Relaxed structures from a DFT study of Ta on Hf's site in HfO2 (Pca21)

They can include metastable forms and reference structures, such as a clean host or a free molecule. Learned potentials proposed many of the starting structures, and made any amorphous part.

A periodic cell (Hf47O96Ta, charge +1), relaxed in HSE06:
144
Lattice="-5.2461 -10.0602 5.0588 -5.2461 5.0301 -10.1176 5.2461 -5.0301 -10.1176" pbc="T T T"
Hf -0.161 -1.175 -17.7
O -1.41 0.185 -16.462
O -1.408 -4.839 -16.44
O -0.703 -2.168 -15.903
Hf -2.449 -6.196 -15.166
Hf 0.169 -3.854 -15.171
Hf -2.453 -1.175 -15.178
O -3.84 -5.226 -13.905
O -1.219 -4.849 -13.916
O -3.839 -0.192 -13.914
O -1.215 0.186 -13.922
O -4.575 -7.915 -13.455
O -1.927 -7.199 -13.364
O -4.541 -2.862 -13.37
O 0.713 -2.857 -13.365
O -1.913 -2.173 -13.372
Hf -2.794 1.171 -12.652
Hf -2.781 -8.89 -12.649
Hf -5.418 -6.201 -12.642
Hf -0.168 -6.201 -12.642
Hf -2.795 -3.854 -12.64
Hf 2.451 -3.85 -12.645
Hf -0.173 -1.173 -12.643
O -4.026 -10.245 -11.394
O -1.411 -9.87 -11.381
O -4.034 -5.215 -11.382
O 1.231 -5.219 -11.384
O -1.403 -4.84 -11.383
O 3.875 -4.794 -11.352
O -4.03 -0.181 -11.382
O -1.411 0.192 -11.383
O -3.347 -7.873 -10.879
O -3.342 2.197 -10.861
O -5.957 -7.208 -10.847
O -0.708 -7.198 -10.84
O -3.33 -2.856 -10.838
O 1.928 -2.857 -10.835
O -5.954 -2.166 -10.83
O -0.703 -2.169 -10.835
Hf -2.45 -11.236 -10.111
Hf -5.073 -8.887 -10.115
Hf 0.171 -8.877 -10.115
Hf -2.454 -6.202 -10.117
Hf 2.797 -6.202 -10.119
Hf -5.074 -3.854 -10.112
Hf 0.173 -3.855 -10.111
Hf -2.452 -1.173 -10.112
Hf -5.076 1.175 -10.12
O -3.832 -10.246 -8.855
O -1.207 -9.87 -8.851
O -3.837 -5.217 -8.852
O 1.435 -5.203 -8.852
O -6.464 -4.836 -8.85
O -1.207 -4.846 -8.853
O 4.103 -4.802 -8.896
O -3.841 -0.182 -8.855
O -6.465 0.198 -8.852
O -1.217 0.19 -8.848
O -1.904 -12.226 -8.29
O -4.531 -7.891 -8.314
O 0.714 -7.887 -8.309
O -7.157 -7.205 -8.314
O -1.916 -7.211 -8.318
O 3.331 -7.171 -8.306
O -4.545 -2.858 -8.305
O 0.701 -2.854 -8.306
O -7.176 -2.162 -8.295
O -1.922 -2.168 -8.302
O -4.531 2.182 -8.318
Hf -0.154 -11.222 -7.607
Hf -2.789 -8.892 -7.576
Hf 2.458 -8.876 -7.585
Hf -5.417 -6.208 -7.587
Hf -0.173 -6.207 -7.584
Hf -8.033 -3.851 -7.587
Hf -2.797 -3.856 -7.581
Hf 2.444 -3.839 -7.569
Hf -5.419 -1.17 -7.585
Hf -0.179 -1.174 -7.573
Hf -2.794 1.169 -7.581
O -4.035 -10.252 -6.319
O 1.218 -10.271 -6.318
O -1.403 -9.937 -6.318
O -9.345 -5.155 -6.288
O -4.042 -5.219 -6.321
O 1.208 -5.221 -6.323
O -6.682 -4.859 -6.321
O -1.415 -4.851 -6.322
O -4.036 -0.188 -6.323
O -1.412 0.191 -6.314
O -3.324 -7.901 -5.775
O 1.918 -7.899 -5.778
O -5.948 -7.203 -5.774
O -0.715 -7.221 -5.79
O -3.337 -2.859 -5.773
O 1.91 -2.861 -5.776
O -5.979 -2.185 -5.787
O -0.714 -2.172 -5.772
O -3.328 2.171 -5.776
O -0.66 -12.328 -5.726
O -8.612 -2.901 -5.719
Ta 0.18 -13.919 -5.065
Hf -5.078 -8.89 -5.053
Hf -2.457 -6.209 -5.052
Hf -5.078 -3.857 -5.052
Hf 0.162 -3.863 -5.055
Hf -2.459 -1.173 -5.052
Hf -2.476 -11.235 -5.031
Hf 0.173 -8.891 -5.05
Hf -7.684 -6.221 -5.041
O -3.837 -10.25 -3.789
O -1.212 -9.878 -3.792
O -9.09 -5.188 -3.825
O -3.839 -5.221 -3.791
O -6.457 -4.844 -3.788
O -1.218 -4.843 -3.792
O -3.842 -0.185 -3.794
O -1.217 0.187 -3.782
O 0.702 -2.861 -3.254
O -1.927 -12.219 -3.231
O -4.542 -7.893 -3.242
O -7.165 -7.195 -3.244
O -1.916 -7.202 -3.245
O -4.543 -2.86 -3.249
O -1.923 -2.16 -3.235
Hf -2.794 -8.882 -2.516
Hf -5.408 -6.205 -2.519
Hf -0.169 -6.204 -2.523
Hf -2.795 -3.858 -2.525
Hf -0.178 -1.185 -2.531
O -4.034 -10.249 -1.251
O -1.404 -9.876 -1.266
O -4.029 -5.213 -1.26
O -1.407 -4.837 -1.264
O -3.328 -7.891 -0.71
O -5.947 -7.197 -0.707
O -3.326 -2.854 -0.715
O -0.71 -2.161 -0.723
Hf -2.452 -11.235 0.006
Hf -5.077 -8.886 0.013
Hf -2.452 -6.2 0.003
O -3.832 -10.255 1.292
O -3.843 -5.219 1.271
O -4.535 -7.891 1.821

A periodic cell (Hf47O96Ta, net moment 1 μB), relaxed in HSE06:
144
Lattice="-5.2461 -10.0602 5.0588 -5.2461 5.0301 -10.1176 5.2461 -5.0301 -10.1176" pbc="T T T"
Hf -0.175 -1.164 -17.712
O -1.41 -4.843 -16.437
O -1.408 0.187 -16.444
O -0.705 -2.168 -15.902
Hf -2.454 -6.206 -15.166
Hf 0.169 -3.854 -15.172
Hf -2.452 -1.175 -15.173
O -3.836 -5.219 -13.907
O -1.216 -4.846 -13.912
O -3.838 -0.19 -13.91
O -1.214 0.186 -13.914
O -4.546 -7.894 -13.394
O -1.919 -7.195 -13.355
O -4.541 -2.861 -13.363
O 0.704 -2.86 -13.364
O -1.917 -2.171 -13.367
Hf -2.792 -8.885 -12.646
Hf -5.415 -6.208 -12.642
Hf -0.166 -6.203 -12.641
Hf -2.794 -3.856 -12.64
Hf 2.458 -3.854 -12.642
Hf -0.17 -1.175 -12.642
Hf -2.794 1.173 -12.643
O -4.028 -10.25 -11.392
O -1.407 -9.867 -11.381
O -4.03 -5.219 -11.38
O 1.224 -5.22 -11.382
O -1.405 -4.84 -11.381
O 3.854 -4.817 -11.379
O -4.031 -0.19 -11.38
O -1.407 0.188 -11.383
O -3.333 -7.886 -10.849
O -5.949 -7.2 -10.832
O -0.703 -7.196 -10.83
O -3.329 -2.861 -10.833
O 1.908 -2.863 -10.833
O -5.951 -2.167 -10.827
O -0.708 -2.169 -10.834
O -3.324 2.164 -10.832
Hf -2.45 -11.234 -10.118
Hf -5.073 -8.89 -10.115
Hf 0.174 -8.884 -10.107
Hf -2.451 -6.205 -10.114
Hf 2.806 -6.189 -10.118
Hf -5.077 -3.857 -10.112
Hf 0.17 -3.858 -10.113
Hf -2.453 -1.172 -10.112
Hf -5.076 1.174 -10.113
O -3.835 -10.249 -8.858
O -3.838 -5.22 -8.851
O 1.409 -5.219 -8.852
O -6.463 -4.842 -8.851
O -1.217 -4.843 -8.85
O 4.03 -4.805 -8.861
O -3.84 -0.187 -8.85
O -1.216 0.191 -8.852
O -1.21 -9.877 -8.848
O -6.46 0.191 -8.848
O -1.918 -12.232 -8.313
O -4.536 -7.894 -8.308
O 0.706 -7.893 -8.297
O -7.162 -7.199 -8.303
O -1.917 -7.204 -8.307
O 3.329 -7.188 -8.308
O -4.542 -2.863 -8.301
O 0.702 -2.861 -8.304
O -7.169 -2.167 -8.291
O -1.92 -2.168 -8.303
O -4.541 2.176 -8.307
Hf -0.174 -11.247 -7.577
Hf -2.79 -8.893 -7.581
Hf 2.456 -8.884 -7.583
Hf -5.413 -6.205 -7.586
Hf -0.17 -6.204 -7.583
Hf -8.046 -3.864 -7.579
Hf -2.793 -3.857 -7.582
Hf 2.451 -3.854 -7.582
Hf -5.419 -1.175 -7.58
Hf -0.172 -1.173 -7.584
Hf -2.796 1.176 -7.583
O -4.029 -10.251 -6.326
O 1.219 -10.269 -6.316
O -1.402 -9.891 -6.317
O -9.254 -5.223 -6.315
O -4.026 -5.223 -6.321
O 1.215 -5.221 -6.321
O -6.643 -4.844 -6.325
O -1.407 -4.843 -6.32
O -4.033 -0.188 -6.321
O -1.409 0.189 -6.323
O -0.724 -12.281 -5.771
O -3.323 -7.896 -5.775
O 1.919 -7.898 -5.774
O -5.947 -7.202 -5.776
O -0.705 -7.205 -5.776
O -3.329 -2.86 -5.774
O 1.918 -2.863 -5.769
O -5.96 -2.173 -5.771
O -0.706 -2.169 -5.775
O -3.328 2.168 -5.775
O -8.579 -2.902 -5.741
Hf -5.072 -8.892 -5.056
Hf 0.173 -8.891 -5.053
Hf -7.69 -6.208 -5.06
Hf -2.451 -6.206 -5.052
Hf -5.073 -3.859 -5.055
Hf 0.171 -3.856 -5.051
Hf -2.451 -1.172 -5.052
Ta 0.199 -13.928 -5.047
Hf -2.446 -11.248 -5.047
O -3.839 -10.251 -3.796
O -1.21 -9.874 -3.79
O -9.098 -5.205 -3.814
O -3.838 -5.218 -3.791
O -6.464 -4.84 -3.794
O -1.215 -4.842 -3.79
O -3.836 -0.186 -3.792
O -1.212 0.189 -3.793
O -1.927 -12.216 -3.227
O -4.542 -7.891 -3.248
O -7.169 -7.192 -3.243
O -1.917 -7.201 -3.244
O -4.541 -2.861 -3.245
O 0.705 -2.859 -3.242
O -1.917 -2.164 -3.24
Hf -2.793 -8.89 -2.526
Hf -5.415 -6.202 -2.525
Hf -0.172 -6.205 -2.521
Hf -2.793 -3.853 -2.519
Hf -0.167 -1.167 -2.516
O -4.03 -10.25 -1.263
O -1.406 -9.87 -1.262
O -4.032 -5.216 -1.26
O -1.41 -4.843 -1.259
O -3.326 -7.891 -0.721
O -5.951 -7.199 -0.722
O -3.325 -2.855 -0.711
O -0.704 -2.168 -0.72
Hf -2.451 -11.234 0.005
Hf -5.075 -8.886 0.002
Hf -2.456 -6.206 0.011
O -3.839 -10.25 1.269
O -3.836 -5.215 1.271
O -4.531 -7.881 1.795

A periodic cell (Hf47O96Ta, charge -1, net moment 2 μB), relaxed in HSE06:
144
Lattice="-5.2461 -10.0602 5.0588 -5.2461 5.0301 -10.1176 5.2461 -5.0301 -10.1176" pbc="T T T"
Hf -0.164 -1.185 -17.694
O -1.412 -4.844 -16.441
O -1.404 0.184 -16.438
O -0.705 -2.176 -15.891
Hf -2.454 -6.205 -15.174
Hf 0.185 -3.876 -15.171
Hf -2.451 -1.178 -15.174
O -3.848 -5.228 -13.909
O -1.238 -4.832 -13.914
O -3.838 -0.198 -13.91
O -1.216 0.189 -13.915
O -4.542 -7.897 -13.358
O -1.92 -7.199 -13.364
O -4.546 -2.867 -13.368
O 0.71 -2.853 -13.377
O -1.924 -2.167 -13.363
Hf 2.44 -3.877 -12.658
Hf -0.17 -1.176 -12.651
Hf -2.791 -8.889 -12.642
Hf -5.415 -6.206 -12.643
Hf -0.173 -6.197 -12.647
Hf -2.797 -3.861 -12.648
Hf -2.799 1.175 -12.649
O -4.03 -10.246 -11.381
O -1.408 -9.866 -11.377
O -4.028 -5.224 -11.377
O 1.211 -5.22 -11.369
O -1.411 -4.841 -11.382
O 3.833 -4.843 -11.366
O -4.035 -0.187 -11.388
O -1.408 0.189 -11.388
O -3.338 -2.86 -10.852
O -0.702 -2.175 -10.859
O -3.325 -7.89 -10.83
O -5.949 -7.199 -10.833
O -0.703 -7.198 -10.822
O 1.92 -2.866 -10.835
O -5.951 -2.172 -10.832
O -3.326 2.166 -10.838
Hf -2.447 -11.238 -10.106
Hf -5.072 -8.886 -10.114
Hf 0.172 -8.888 -10.115
Hf -2.448 -6.199 -10.103
Hf 2.795 -6.205 -10.107
Hf -5.071 -3.859 -10.109
Hf 0.17 -3.852 -10.104
Hf -2.451 -1.179 -10.129
Hf -5.072 1.172 -10.112
O -3.839 -10.242 -8.854
O -1.199 -4.86 -8.851
O -6.465 -4.843 -8.852
O -3.836 -0.201 -8.86
O -6.459 0.185 -8.852
O -1.23 0.174 -8.856
O -1.213 -9.865 -8.847
O -3.834 -5.211 -8.84
O 1.416 -5.223 -8.845
O 4.037 -4.849 -8.843
O -1.9 -2.211 -8.374
O -1.934 -12.212 -8.285
O -4.543 -7.89 -8.302
O 0.707 -7.896 -8.303
O -7.165 -7.199 -8.302
O -1.922 -7.206 -8.297
O 3.331 -7.205 -8.3
O -4.545 -2.858 -8.311
O 0.723 -2.857 -8.315
O -7.168 -2.172 -8.3
O -4.535 2.167 -8.312
Hf -0.178 -11.242 -7.583
Hf -2.796 -8.891 -7.58
Hf 2.452 -8.893 -7.584
Hf -5.417 -6.2 -7.578
Hf -0.172 -6.209 -7.582
Hf -8.044 -3.859 -7.58
Hf 2.454 -3.859 -7.58
Hf -5.408 -1.172 -7.578
Hf -0.201 -1.188 -7.566
Hf -2.789 1.147 -7.566
Hf -2.798 -3.831 -7.546
O -4.037 -10.254 -6.324
O 1.212 -10.253 -6.322
O -1.414 -9.877 -6.318
O -9.28 -5.223 -6.322
O -4.035 -5.241 -6.311
O 1.214 -5.225 -6.323
O -1.412 -4.868 -6.323
O -6.655 -4.845 -6.321
O -4.039 -0.168 -6.34
O -1.333 0.258 -6.319
O -0.7 -12.229 -5.764
O -3.331 -7.903 -5.767
O 1.915 -7.897 -5.774
O -5.951 -7.206 -5.771
O -0.709 -7.211 -5.772
O -8.575 -2.868 -5.768
O -3.349 -2.884 -5.773
O 1.932 -2.877 -5.767
O -5.959 -2.164 -5.77
O -0.696 -2.216 -5.835
O -3.328 2.182 -5.78
Hf 0.168 -13.925 -5.053
Hf -2.46 -11.244 -5.053
Hf 0.165 -8.894 -5.055
Hf -2.46 -6.211 -5.051
Hf 0.161 -3.861 -5.059
Hf -5.081 -8.897 -5.048
Hf -7.694 -6.209 -5.047
Hf -5.057 -3.842 -5.048
Ta -2.408 -1.142 -5.034
O -3.842 -10.249 -3.797
O -1.219 -9.876 -3.791
O -9.083 -5.222 -3.792
O -3.836 -5.226 -3.783
O -6.465 -4.849 -3.787
O -1.215 -4.848 -3.793
O -3.896 -0.211 -3.772
O -1.236 0.249 -3.749
O 0.708 -2.859 -3.255
O -1.9 -2.175 -3.253
O -1.914 -12.233 -3.242
O -4.546 -7.897 -3.239
O -7.163 -7.209 -3.236
O -1.92 -7.207 -3.24
O -4.553 -2.88 -3.216
Hf -2.798 -8.899 -2.524
Hf -5.419 -6.206 -2.517
Hf -0.173 -6.208 -2.526
Hf -2.792 -3.851 -2.527
Hf -0.185 -1.171 -2.533
O -4.008 -10.272 -1.264
O -1.4 -9.872 -1.263
O -4.027 -5.222 -1.259
O -1.409 -4.846 -1.264
O -3.328 -7.899 -0.715
O -5.935 -7.174 -0.687
O -3.322 -2.865 -0.709
O -0.704 -2.172 -0.717
Hf -2.454 -11.237 0.002
Hf -5.077 -8.901 0.003
Hf -2.453 -6.209 0.006
O -3.848 -10.252 1.263
O -3.837 -5.222 1.267
O -4.54 -7.891 1.827

A periodic cell (Hf47O96Ta, charge -2, net moment 1 μB), relaxed in HSE06:
144
Lattice="-5.2461 -10.0602 5.0588 -5.2461 5.0301 -10.1176 5.2461 -5.0301 -10.1176" pbc="T T T"
Hf -0.163 -1.133 -17.737
O -1.404 0.179 -16.454
O -1.456 -4.863 -16.404
O -0.711 -2.179 -15.903
Hf 0.137 -3.873 -15.163
Hf -2.441 -1.158 -15.176
Hf -2.586 -6.278 -15.077
Ta -5.066 -8.354 -14.651
O -1.215 -4.856 -13.88
O -3.832 -0.176 -13.91
O -1.206 0.22 -13.946
O -3.798 -5.083 -13.848
O 0.678 -2.864 -13.367
O -1.918 -2.14 -13.372
O -4.546 -2.828 -13.332
O -2.019 -7.17 -13.238
Hf -5.321 -6.225 -12.659
Hf -0.161 -1.146 -12.678
Hf -2.781 -8.931 -12.569
O -4.742 -8.215 -12.573
Hf -0.177 -6.198 -12.626
Hf 2.453 -3.867 -12.641
Hf -2.758 -3.812 -12.599
Hf -2.797 1.193 -12.635
O 3.712 -4.993 -11.487
O -3.965 -10.375 -11.365
O -1.366 -9.887 -11.374
O 1.163 -5.202 -11.373
O -1.401 -4.826 -11.353
O -4.032 -0.206 -11.378
O -1.397 0.191 -11.403
O -3.979 -5.244 -11.348
O -0.72 -2.162 -10.852
O -0.679 -7.184 -10.795
O -3.336 -2.857 -10.795
O 1.9 -2.852 -10.848
O -5.952 -2.174 -10.811
O -3.295 2.098 -10.769
O -5.94 -7.105 -10.682
O -3.195 -7.989 -10.618
Hf -5.05 -8.855 -10.205
Hf -2.455 -11.262 -10.116
Hf 0.184 -8.889 -10.108
Hf -2.432 -6.203 -10.08
Hf 2.807 -6.199 -10.125
Hf -5.083 -3.877 -10.107
Hf 0.164 -3.841 -10.121
Hf -2.454 -1.152 -10.114
Hf -5.07 1.157 -10.093
O -3.851 -10.257 -8.862
O -1.218 -9.87 -8.86
O 1.404 -5.225 -8.854
O -6.481 -4.83 -8.85
O 4.022 -4.825 -8.873
O -1.211 0.192 -8.872
O -3.842 -5.215 -8.835
O -1.209 -4.833 -8.835
O -3.838 -0.199 -8.833
O -6.455 0.172 -8.824
O -1.933 -12.228 -8.317
O -4.566 -7.901 -8.273
O 0.704 -7.889 -8.292
O -7.201 -7.166 -8.26
O 3.338 -7.202 -8.297
O -4.563 -2.871 -8.276
O 0.742 -2.847 -8.315
O -7.191 -2.186 -8.271
O -1.911 -2.177 -8.317
O -4.542 2.187 -8.301
O -1.917 -7.165 -8.236
Hf -0.172 -11.244 -7.604
Hf -2.811 -8.881 -7.619
Hf -5.432 -6.205 -7.587
Hf -0.161 -6.2 -7.57
Hf -8.115 -3.909 -7.561
Hf -2.804 -3.852 -7.575
Hf 2.462 -3.884 -7.613
Hf -0.17 -1.172 -7.605
Hf -2.81 1.182 -7.578
Hf 2.464 -8.884 -7.55
Hf -5.471 -1.201 -7.53
O -9.13 -5.419 -6.437
O -1.412 0.172 -6.354
O 1.177 -10.255 -6.29
O -4.027 -10.244 -6.339
O -1.414 -9.856 -6.342
O -4.022 -5.231 -6.318
O 1.222 -5.203 -6.32
O -6.625 -4.803 -6.315
O -1.406 -4.825 -6.311
O -4.061 -0.204 -6.311
O -0.763 -12.282 -5.904
O -3.32 -7.897 -5.769
O 1.906 -7.873 -5.771
O -5.958 -7.183 -5.767
O -8.712 -2.911 -5.787
O -3.354 -2.851 -5.78
O 1.94 -2.849 -5.802
O -0.702 -2.171 -5.8
O -0.691 -7.179 -5.748
O -6.025 -2.182 -5.702
O -3.316 2.109 -5.741
Hf -2.432 -11.219 -5.098
Hf -5.076 -8.874 -5.076
Hf -7.743 -6.167 -5.077
Hf -2.449 -6.201 -5.059
Hf -5.09 -3.867 -5.056
Hf -2.453 -1.169 -5.053
Hf 0.166 -8.877 -5.03
Hf 0.179 -3.836 -5.041
O -3.827 -10.272 -3.815
O -1.232 -9.876 -3.814
O -3.838 -5.219 -3.79
O -9.114 -5.116 -3.824
O -6.468 -4.846 -3.794
O -1.212 -4.846 -3.79
O -3.841 -0.207 -3.782
O -1.218 0.195 -3.833
O -1.777 -12.347 -3.384
O -4.549 -7.905 -3.261
O -1.922 -2.209 -3.297
O -7.191 -7.182 -3.215
O -1.924 -7.198 -3.247
O -4.581 -2.874 -3.225
O 0.699 -2.859 -3.242
Hf -2.782 -8.902 -2.55
Hf -5.421 -6.212 -2.534
Hf -0.18 -6.194 -2.515
Hf -2.795 -3.857 -2.521
Hf -0.179 -1.141 -2.483
O -4.025 -10.251 -1.303
O -1.394 -9.864 -1.293
O -4.029 -5.235 -1.253
O -1.422 -4.856 -1.248
O -3.321 -7.896 -0.748
O -5.955 -7.213 -0.737
O -3.329 -2.858 -0.731
O -0.7 -2.213 -0.711
Hf -2.446 -11.219 0.005
Hf -5.075 -8.899 -0.028
Hf -2.458 -6.23 0.028
O -3.868 -10.224 1.21
O -3.826 -5.202 1.281
O -4.537 -7.87 1.743

A periodic cell (Hf47O96Ta, charge -3), relaxed in HSE06:
144
Lattice="-5.2461 -10.0602 5.0588 -5.2461 5.0301 -10.1176 5.2461 -5.0301 -10.1176" pbc="T T T"
Hf -0.193 -1.181 -17.734
O -1.464 -4.859 -16.45
O -1.394 0.225 -16.445
O -3.32 -2.898 -15.863
O -0.708 -2.162 -15.913
Hf -2.462 -6.212 -15.193
Hf 0.18 -3.868 -15.212
Hf -2.486 -1.146 -15.206
O -3.844 -5.24 -13.921
O -1.221 -4.838 -13.93
O -3.834 -0.185 -13.913
O -1.202 0.17 -13.942
O -4.539 -7.897 -13.351
O -1.909 -7.2 -13.368
O -4.541 -2.893 -13.374
O 0.721 -2.889 -13.384
O -1.924 -2.172 -13.367
Hf -2.787 -8.891 -12.652
Hf -5.427 -6.216 -12.653
Hf -0.156 -6.186 -12.681
Hf -2.788 -3.87 -12.668
Hf 2.457 -3.924 -12.704
Hf -0.155 -1.2 -12.68
Hf -2.764 1.137 -12.646
O -4.025 -10.252 -11.403
O -1.397 -9.854 -11.388
O -4.025 -5.244 -11.392
O 1.208 -5.199 -11.405
O -1.404 -4.846 -11.393
O 3.908 -4.724 -11.379
O -3.986 -0.227 -11.39
O -1.366 0.18 -11.429
O -0.678 -7.202 -10.85
O -3.336 -2.879 -10.874
O 1.925 -2.863 -10.857
O -0.695 -2.181 -10.888
O -3.319 -7.895 -10.832
O -5.965 -7.208 -10.83
O -5.951 -2.177 -10.83
O -3.236 2.107 -10.761
Hf 2.82 -6.221 -10.202
Hf -2.447 -1.174 -10.17
Hf -2.429 -11.24 -10.121
Hf -5.071 -8.903 -10.137
Hf 0.18 -8.896 -10.102
Hf -2.429 -6.208 -10.116
Hf -5.067 -3.871 -10.125
Hf 0.184 -3.849 -10.118
Hf -5.032 1.178 -10.109
O -3.832 -10.252 -8.871
O -3.824 -5.215 -8.864
O 1.412 -5.217 -8.903
O -6.462 -4.858 -8.866
O -1.199 -4.848 -8.851
O 4.011 -4.83 -8.858
O -3.828 -0.209 -8.888
O -6.456 0.192 -8.851
O -1.233 0.179 -8.942
O -1.22 -9.881 -8.841
O -1.914 -2.19 -8.429
O -1.925 -12.247 -8.295
O -4.553 -7.901 -8.311
O -7.189 -7.205 -8.3
O -1.926 -7.205 -8.319
O 3.293 -7.177 -8.276
O -4.553 -2.87 -8.338
O 0.708 -2.84 -8.326
O -7.187 -2.177 -8.325
O -4.532 2.182 -8.301
O 0.659 -7.918 -8.243
Hf -0.176 -11.263 -7.584
Hf -2.786 -8.891 -7.596
Hf 2.44 -8.877 -7.598
Hf -5.414 -6.202 -7.596
Hf -8.049 -3.874 -7.603
Hf 2.389 -3.887 -7.562
Hf -2.776 -3.82 -7.586
Hf -5.407 -1.171 -7.586
Hf -0.234 -1.12 -7.624
Hf -2.792 1.147 -7.559
Hf -0.154 -6.18 -7.549
O -1.233 0.393 -6.469
O 1.29 -5.303 -6.38
O -4.146 -0.047 -6.441
O -4.025 -10.258 -6.347
O 1.196 -10.262 -6.333
O -1.423 -9.881 -6.324
O -9.221 -5.232 -6.333
O -4.027 -5.223 -6.345
O -6.634 -4.838 -6.335
O -1.432 -4.838 -6.297
O -0.928 -2.152 -5.983
O -3.405 -2.797 -5.882
O -3.319 -7.89 -5.793
O -5.928 -7.188 -5.783
O -0.71 -7.213 -5.775
O -8.577 -2.866 -5.789
O -5.969 -2.173 -5.783
O -3.303 2.185 -5.76
O -0.679 -12.195 -5.723
O 1.796 -2.857 -5.685
Hf 0.176 -13.936 -5.066
Hf -2.457 -11.262 -5.053
Hf -5.061 -8.889 -5.084
Hf 0.164 -8.903 -5.073
Hf -7.69 -6.214 -5.05
Hf -5.051 -3.863 -5.08
Hf -2.446 -6.199 -5.047
Hf -0.049 -3.583 -4.792
Ta -2.306 -1.672 -4.576
O -3.841 -10.231 -3.824
O -1.214 -9.887 -3.799
O -9.081 -5.208 -3.807
O -3.853 -5.227 -3.819
O -6.455 -4.827 -3.798
O -3.849 -0.247 -3.842
O -1.265 0.136 -3.849
O -1.198 -4.957 -3.731
O -4.54 -7.891 -3.264
O -4.496 -2.826 -3.295
O -1.942 -12.227 -3.205
O -7.16 -7.176 -3.215
O -1.91 -7.241 -3.243
O 0.663 -2.967 -2.935
Hf -2.796 -8.9 -2.53
Hf -5.401 -6.2 -2.528
Hf -0.129 -6.233 -2.517
Hf -2.719 -3.813 -2.544
O -2.194 -1.813 -2.47
Hf -0.213 -1.178 -2.5
O -3.998 -10.302 -1.286
O -1.394 -9.87 -1.273
O -4.003 -5.216 -1.291
O -1.348 -4.817 -1.248
O -3.329 -7.903 -0.725
O -5.896 -7.13 -0.657
O -3.311 -2.953 -0.539
O -0.594 -2.082 -0.526
Hf -2.467 -11.247 -0.016
Hf -5.102 -8.928 -0.036
Hf -2.446 -6.191 -0.013
O -3.845 -10.265 1.236
O -3.849 -5.251 1.265
O -4.572 -7.935 1.842
